Relaxed surfaces of YbNiC2 (Amm2)

Miller indices refer to the conventional cell with roughly a = 3.5 Å, b = 4.5 Å, c = 6.0 Å. A slab's termination, or an adsorbate's site, needn't be the most stable one. Unless it was free, the lattice is the bulk crystal's, which may come from another functional.

A (111) slab (10 C, 5 Ni and 5 Yb atoms, net moment 0.6 μB), relaxed in PBEsol with the first 7 atoms held:
20
Lattice="3.7127 0 0 1.0046 4.9991 0 0 0 26.3925" pbc="T T F"
Yb 0.016 0.009 10.986
Ni 1.829 2.212 11.276
C 1.886 0.84 12.618
C 2.704 0.067 13.373
Yb 3.729 2.452 13.485
Ni 1.829 4.656 13.775
C 1.886 3.283 15.117
C 2.865 1.115 7.94
C 3.71 0.214 8.408
Yb 1.036 2.571 8.437
Ni 2.819 4.768 8.821
C 2.895 3.374 10.112
C 3.714 2.625 10.88
C 2.709 2.531 15.888
Yb 3.712 4.914 15.963
Ni 0.823 2.128 16.328
C 0.936 0.81 17.705
Yb 2.718 2.366 18.443
C 2.713 4.923 18.41
Ni 4.516 4.597 18.613

A (100) slab (6 C, 3 Ni and 3 Yb atoms, net moment 0.5 μB), relaxed in PBEsol with the first 4 atoms held:
12
Lattice="3.7127 0 0 -1.0046 3.5743 0 0 0 23.9776" pbc="T T F"
Ni 1.884 1.386 11.115
C 0.004 1.96 11.115
C 0.823 3.04 11.115
Yb 3.696 0.012 12.863
Ni 1.939 1.344 7.669
C 0.041 1.953 7.697
C 0.839 3.006 7.697
Yb 3.71 0.002 9.282
Ni 1.869 1.397 14.651
C -0.012 1.965 14.654
C 0.813 3.054 14.654
Yb 3.672 0.031 16.288

A (102) slab (10 C, 5 Ni and 5 Yb atoms, net moment 0.6 μB), relaxed in PBEsol with the first 7 atoms held:
20
Lattice="4.4844 0 0 -2.2422 4.5796 0 0 0 25.1238" pbc="T T F"
C 1.564 2.096 10.729
C 2.92 2.096 10.729
Ni 2.242 0.904 12.137
Yb 0 2.681 12.743
C 0.678 0.184 12.987
C 3.807 0.184 12.987
Ni 2.242 3.571 14.395
Ni 0 0.071 7.922
Yb 2.242 1.877 8.251
C -0.66 3.986 8.387
C 0.66 3.986 8.387
Ni 0 2.759 9.817
Yb 2.242 4.57 10.536
Yb 2.242 0.778 14.951
C -0.679 2.867 15.269
C 0.679 2.867 15.269
Ni 0 1.661 16.672
Yb 2.242 3.496 17.228
C 1.598 0.978 17.407
C 2.886 0.978 17.407

A (211) slab (14 C, 7 Ni and 7 Yb atoms, net moment 0.4 μB), relaxed in PBEsol with the first 10 atoms held:
28
Lattice="3.7127 0 0 -1.7036 7.9572 0 0 0 25.9895" pbc="T T F"
C -0.004 2.528 11.234
Ni 1.829 2.012 11.487
Yb 1.021 4.757 12.09
C 1.886 0.288 12.33
C 1.001 7.274 12.804
Ni -0.88 6.758 13.057
Yb 0.016 1.546 13.66
C -0.823 5.034 13.9
C -0.004 4.063 14.374
Ni 1.829 3.547 14.627
C 2.843 2.001 8.01
C 0.003 1.044 8.209
Ni 1.786 0.436 8.439
Yb 1.02 3.231 8.886
C 0.181 6.685 9.244
C 0.984 5.711 9.67
Ni -0.897 5.216 9.955
Yb -1.698 7.931 10.459
C 2.892 3.499 10.78
Yb 1.009 6.296 15.198
C 1.897 1.837 15.491
C 2.72 0.872 15.991
Ni 0.836 0.346 16.254
Yb 0.024 3.115 16.744
C -0.781 6.584 17.118
C 0.011 5.533 17.521
Ni 1.818 5.141 17.639
Yb 1.034 7.75 18.262
